Relaxed surfaces of BeAl3 (Pm-3m)

Miller indices refer to the conventional cell with roughly a = 3.8 Å. A slab's termination, or an adsorbate's site, needn't be the most stable one. Unless it was free, the lattice is the bulk crystal's, which may come from another functional.

A (110) slab (36 Al and 12 Be atoms), relaxed in PBEsol with the first 20 atoms held:
48
Lattice="6.6887 0 0 2.2296 6.3061 0 0 0 30.3038" pbc="T T F"
Be 0 0 12.421
Al 2.23 1.577 12.421
Be 4.459 3.153 12.421
Al 6.689 4.73 12.421
Al 4.459 0.788 13.787
Al 6.689 2.365 13.787
Al 2.23 3.941 13.787
Al 4.459 5.518 13.787
Al 0 0 15.152
Be 2.23 1.577 15.152
Al 4.459 3.153 15.152
Be 6.689 4.73 15.152
Al 4.459 0.788 16.517
Al 6.689 2.365 16.517
Al 2.23 3.941 16.517
Al 4.459 5.518 16.517
Be 0 0 17.883
Al 2.23 1.577 17.883
Be 4.459 3.153 17.883
Al 6.689 4.73 17.883
Al 2.657 1.879 7.4
Be 0.721 0.509 7.757
Al 4.975 0.595 7.997
Al 2.219 4.492 7.997
Al 6.85 2.747 8.35
Al 4.873 5.543 8.35
Al 4.285 3.03 9.332
Be 2.041 1.443 9.835
Be 6.81 4.815 9.782
Al 0 0 9.997
Al 4.364 0.834 10.963
Al 2.242 3.837 10.963
Al 6.564 2.449 11.057
Al 4.497 5.373 11.057
Al 6.564 2.449 19.247
Al 4.497 5.373 19.247
Al 4.364 0.834 19.341
Al 2.242 3.837 19.341
Al 0 0 20.307
Be 2.041 1.443 20.469
Be 6.81 4.815 20.522
Al 4.285 3.03 20.972
Al 6.85 2.747 21.953
Al 4.873 5.543 21.953
Al 4.975 0.595 22.307
Al 2.219 4.492 22.307
Be 0.721 0.509 22.547
Al 2.657 1.879 22.904

A (110) slab (18 Al and 6 Be atoms), relaxed in PBEsol with the first 8 atoms held:
24
Lattice="3.8617 0 0 0 5.4613 0 0 0 28.9385" pbc="T T F"
Be 0 0 12.421
Al 0 2.731 12.421
Al 1.931 1.365 13.787
Al 1.931 4.096 13.787
Al 0 0 15.152
Be 0 2.731 15.152
Al 1.931 1.365 16.517
Al 1.931 4.096 16.517
Al 0 2.731 7.06
Be 0 0 7.363
Al 1.931 1.355 8.282
Al 1.931 4.107 8.282
Al 0 0 9.781
Be 0 2.731 9.76
Al 1.931 1.375 11.053
Al 1.931 4.086 11.053
Al 0 2.731 17.89
Be 0 0 17.96
Al 1.931 1.364 19.236
Al 1.931 4.097 19.236
Be 0 2.731 20.548
Al 0 0 20.609
Al 1.931 1.409 21.953
Al 1.931 4.052 21.953

A (111) slab (21 Al and 7 Be atoms), relaxed in PBEsol:
28
Lattice="5.4613 0 0 2.7306 4.7296 0 0 0 27.2973" pbc="T T F"
Al 4.114 2.375 6.918
Al 6.808 2.375 6.918
Al 5.461 4.708 6.918
Be 0 0 7.118
Al 1.37 0.791 9.181
Al 4.091 0.791 9.181
Al 2.731 3.147 9.181
Be 5.461 3.153 9.201
Be 2.731 1.577 11.384
Al 5.461 1.579 11.407
Al 4.098 3.94 11.407
Al 6.824 3.94 11.407
Be 0 0 13.649
Al 2.731 0 13.649
Al 1.365 2.365 13.649
Al 4.096 2.365 13.649
Al 1.367 0.789 15.89
Al 4.094 0.789 15.89
Al 2.731 3.151 15.89
Be 5.461 3.153 15.913
Be 2.731 1.577 18.097
Al 5.461 1.583 18.116
Al 4.101 3.938 18.116
Al 6.821 3.938 18.116
Be 0 0 20.18
Al 2.731 0.021 20.379
Al 1.384 2.354 20.379
Al 4.078 2.354 20.379

A (221) slab (48 Al and 16 Be atoms), relaxed in PBEsol:
64
Lattice="5.4613 0 0 0 16.3838 0 0 0 24.2179" pbc="T T F"
Al 1.409 1.232 7.016
Al 4.053 1.232 7.016
Al 2.731 7.179 7.561
Al 0 15.416 7.76
Be 0 7.049 7.865
Be 2.731 15.438 7.932
Al 1.39 4.964 8.223
Al 4.071 4.964 8.223
Al 1.353 13.203 8.283
Al 4.108 13.203 8.283
Al 0 2.708 8.839
Be 2.731 2.754 8.883
Al 2.731 10.949 8.913
Be 0 11.1 9.05
Al 1.345 8.69 9.298
Al 4.116 8.69 9.298
Al 1.355 0.478 9.66
Al 4.106 0.478 9.66
Al 0 6.332 10.213
Be 2.731 6.427 10.163
Be 0 14.647 10.319
Al 2.731 14.589 10.279
Al 1.366 4.079 10.813
Al 4.095 4.079 10.813
Al 1.364 12.363 10.868
Al 4.097 12.363 10.868
Al 0 10.044 11.341
Be 0 1.916 11.376
Al 2.731 1.813 11.536
Be 2.731 10.109 11.453
Al 1.378 7.798 11.958
Al 4.083 7.798 11.958
Al 1.378 15.867 12.26
Al 4.083 15.867 12.26
Al 2.731 5.469 12.682
Be 0 5.365 12.842
Be 2.731 13.556 12.765
Al 0 13.621 12.877
Al 1.366 3.202 13.405
Al 4.095 3.202 13.405
Al 1.364 11.303 13.35
Al 4.097 11.303 13.35
Be 0 9.019 13.899
Al 2.731 9.076 13.939
Al 0 0.95 14.005
Be 2.731 0.855 14.055
Al 1.355 6.804 14.558
Al 4.106 6.804 14.558
Al 1.345 14.975 14.92
Al 4.116 14.975 14.92
Be 0 12.565 15.168
Be 2.731 4.528 15.335
Al 2.731 12.717 15.304
Al 0 4.574 15.379
Al 1.353 10.463 15.935
Al 4.108 10.463 15.935
Al 1.39 2.318 15.995
Al 4.071 2.318 15.995
Be 2.731 8.227 16.286
Be 0 0.233 16.353
Al 0 8.249 16.458
Al 2.731 0.103 16.657
Al 1.409 6.049 17.202
Al 4.053 6.049 17.202

A (211) slab (42 Al and 14 Be atoms), relaxed in PBEsol:
56
Lattice="5.4613 0 0 0 13.3773 0 0 0 24.9557" pbc="T T F"
Al 1.361 0.009 6.993
Al 4.1 0.009 6.993
Al 2.731 2.181 7.743
Al 2.731 8.537 7.861
Be 0 2.06 7.97
Be 0 9.05 8.139
Al 1.376 11.061 8.433
Al 4.085 11.061 8.433
Al 1.332 4.433 8.544
Al 4.129 4.433 8.544
Al 0 6.781 8.971
Be 2.731 0.008 9.427
Be 2.731 6.487 9.389
Al 0 13.255 9.385
Al 1.363 2.17 10.127
Al 4.099 2.17 10.127
Al 1.384 8.915 10.206
Al 4.077 8.915 10.206
Al 2.731 4.372 10.899
Al 2.731 11.162 10.908
Be 0 4.359 10.962
Be 0 11.111 10.95
Al 1.338 6.613 11.584
Al 4.123 6.613 11.584
Al 1.367 13.368 11.709
Al 4.094 13.368 11.709
Al 0 2.23 12.478
Be 2.731 2.23 12.478
Al 0 8.918 12.478
Be 2.731 8.918 12.478
Al 1.367 4.469 13.247
Al 4.094 4.469 13.247
Al 1.338 11.224 13.372
Al 4.123 11.224 13.372
Be 0 0.1 13.994
Be 0 6.725 14.005
Al 2.731 6.675 14.048
Al 2.731 0.087 14.056
Al 1.384 8.922 14.75
Al 4.077 8.922 14.75
Al 1.363 2.29 14.828
Al 4.099 2.29 14.828
Be 2.731 4.451 15.529
Al 0 4.581 15.57
Be 2.731 11.35 15.566
Al 0 11.056 15.984
Al 1.332 0.026 16.411
Al 4.129 0.026 16.411
Al 1.376 6.776 16.522
Al 4.085 6.776 16.522
Be 0 8.786 16.817
Be 0 2.399 16.986
Al 2.731 9.3 17.095
Al 2.731 2.278 17.212
Al 1.361 4.45 17.962
Al 4.1 4.45 17.962

A (210) slab (42 Al and 14 Be atoms), relaxed in PBEsol with the first 20 atoms held:
56
Lattice="7.7234 0 0 0 8.635 0 0 0 26.0091" pbc="T T F"
Al 1.931 2.591 11.278
Al 5.793 2.591 11.278
Be 0 6.908 11.278
Be 3.862 6.908 11.278
Al 0 0.864 12.141
Al 3.862 0.864 12.141
Al 1.931 5.181 12.141
Al 5.793 5.181 12.141
Be 0 3.454 13.005
Be 3.862 3.454 13.005
Al 1.931 7.772 13.005
Al 5.793 7.772 13.005
Al 1.931 1.727 13.868
Al 5.793 1.727 13.868
Al 0 6.045 13.868
Al 3.862 6.045 13.868
Be 0 0 14.732
Be 3.862 0 14.732
Al 1.931 4.318 14.732
Al 5.793 4.318 14.732
Al 1.95 6.677 6.999
Al 7.668 2.806 7.519
Al 1.835 0.854 7.84
Al 5.839 0.91 7.91
Be 0.204 5.186 8.033
Be 3.777 5.405 8.168
Al 5.16 3.46 8.309
Al 2.339 3.5 8.403
Al 7.683 7.664 8.613
Al 3.904 7.776 8.63
Al 5.844 5.933 9.42
Be 3.819 1.614 9.513
Be 7.713 1.477 9.695
Al 1.901 6.03 9.661
Al 7.719 4.073 10.197
Al 1.927 8.608 10.394
Al 5.794 8.562 10.431
Al 3.87 4.336 10.521
Al 0.008 2.572 15.488
Al 5.789 6.935 15.615
Al 1.933 6.981 15.578
Al 3.857 2.835 15.812
Al 5.763 0.878 16.348
Be 3.851 5.431 16.314
Be 7.681 5.294 16.496
Al 1.983 0.975 16.589
Al 0.042 7.767 17.379
Al 3.821 7.879 17.396
Al 6.201 3.408 17.606
Al 1.298 3.448 17.7
Be 7.639 1.503 17.841
Be 4.065 1.722 17.976
Al 1.977 5.998 18.099
Al 5.697 6.054 18.169
Al 3.806 4.102 18.49
Al 5.812 0.231 19.01

A (311) slab (27 Al and 9 Be atoms), relaxed in PBEsol:
36
Lattice="5.4613 0 0 2.7306 9.0565 0 0 0 23.2348" pbc="T T F"
Al 6.738 4.431 7.023
Al 5.706 8.432 6.984
Al 3.982 4.443 7.091
Be 8.165 8.986 7.372
Al 1.384 1.857 7.946
Al 2.605 6.62 7.89
Al 4.095 1.884 7.967
Be 5.407 6.267 8.264
Al 5.443 3.878 9.317
Al 4.156 8.5 9.299
Be 2.671 4.05 9.408
Al 6.826 8.604 9.43
Be 5.425 1.549 10.442
Al 2.693 1.639 10.405
Al 4.045 6.07 10.382
Al 6.807 6.099 10.408
Al 1.365 3.705 11.617
Al 4.096 3.705 11.617
Al 2.731 8.233 11.617
Be 5.461 8.233 11.617
Al 1.385 1.311 12.827
Al 5.499 5.771 12.83
Be 2.767 5.861 12.792
Al 4.147 1.34 12.852
Be 5.521 3.36 13.827
Al 4.096 7.862 13.805
Al 2.749 3.532 13.917
Al 6.766 7.966 13.936
Be 2.785 1.143 14.971
Al 5.587 0.79 15.345
Al 4.097 5.526 15.268
Al 6.808 5.553 15.289
Be 2.758 7.481 15.863
Al 4.21 2.967 16.144
Al 1.454 2.979 16.212
Al 5.217 8.034 16.251

A (310) slab (54 Al and 18 Be atoms), relaxed in PBEsol:
72
Lattice="7.7234 0 0 0 12.2118 0 0 0 24.9106" pbc="T T F"
Al 2.236 2.776 7.531
Al 5.487 2.776 7.531
Be 3.862 4.699 7.456
Al 0 11.022 7.479
Al 1.975 9.187 7.653
Al 5.749 9.187 7.653
Al 3.862 7.171 7.999
Al 0 7.315 8.028
Be 0 1.203 8.225
Al 2.387 11.722 8.459
Al 5.337 11.722 8.459
Be 3.862 1.353 8.725
Al 1.866 5.382 8.674
Al 5.857 5.382 8.674
Al 0 3.53 9.176
Be 3.862 9.721 9.402
Be 0 9.443 9.498
Al 3.862 3.631 9.673
Al 1.927 7.787 9.953
Al 5.796 7.787 9.953
Al 1.838 1.777 10.071
Al 5.885 1.777 10.071
Al 0 11.986 10.29
Be 3.862 6.1 10.596
Be 0 6.055 10.675
Al 3.862 12.159 10.754
Al 1.919 10.313 11.079
Al 5.804 10.313 11.079
Al 1.825 4.255 11.267
Al 5.898 4.255 11.267
Be 0 2.497 11.825
Al 3.862 8.53 11.751
Al 0 8.522 11.875
Be 3.862 2.464 12.014
Al 1.931 0.611 12.455
Al 5.793 0.611 12.455
Al 1.931 6.716 12.455
Al 5.793 6.716 12.455
Be 0 10.969 12.897
Al 3.862 4.911 13.036
Be 3.862 10.936 13.086
Al 0 4.903 13.159
Al 2.037 9.178 13.643
Al 5.687 9.178 13.643
Al 1.942 3.12 13.832
Al 5.781 3.12 13.832
Al 0 1.274 14.156
Be 3.862 7.378 14.235
Be 0 7.333 14.314
Al 3.862 1.447 14.621
Al 2.024 11.656 14.839
Al 5.7 11.656 14.839
Al 1.934 5.646 14.958
Al 5.789 5.646 14.958
Al 0 9.802 15.238
Be 3.862 3.99 15.413
Be 0 3.712 15.509
Al 3.862 9.903 15.735
Al 1.995 8.051 16.236
Al 5.728 8.051 16.236
Be 0 12.08 16.186
Al 1.475 1.711 16.451
Al 6.248 1.711 16.451
Be 3.862 0.018 16.685
Al 3.862 6.118 16.882
Al 0 6.262 16.912
Al 1.887 4.246 17.257
Al 5.837 4.246 17.257
Al 3.862 2.411 17.431
Al 1.625 10.657 17.379
Al 6.098 10.657 17.379
Be 0 8.734 17.455
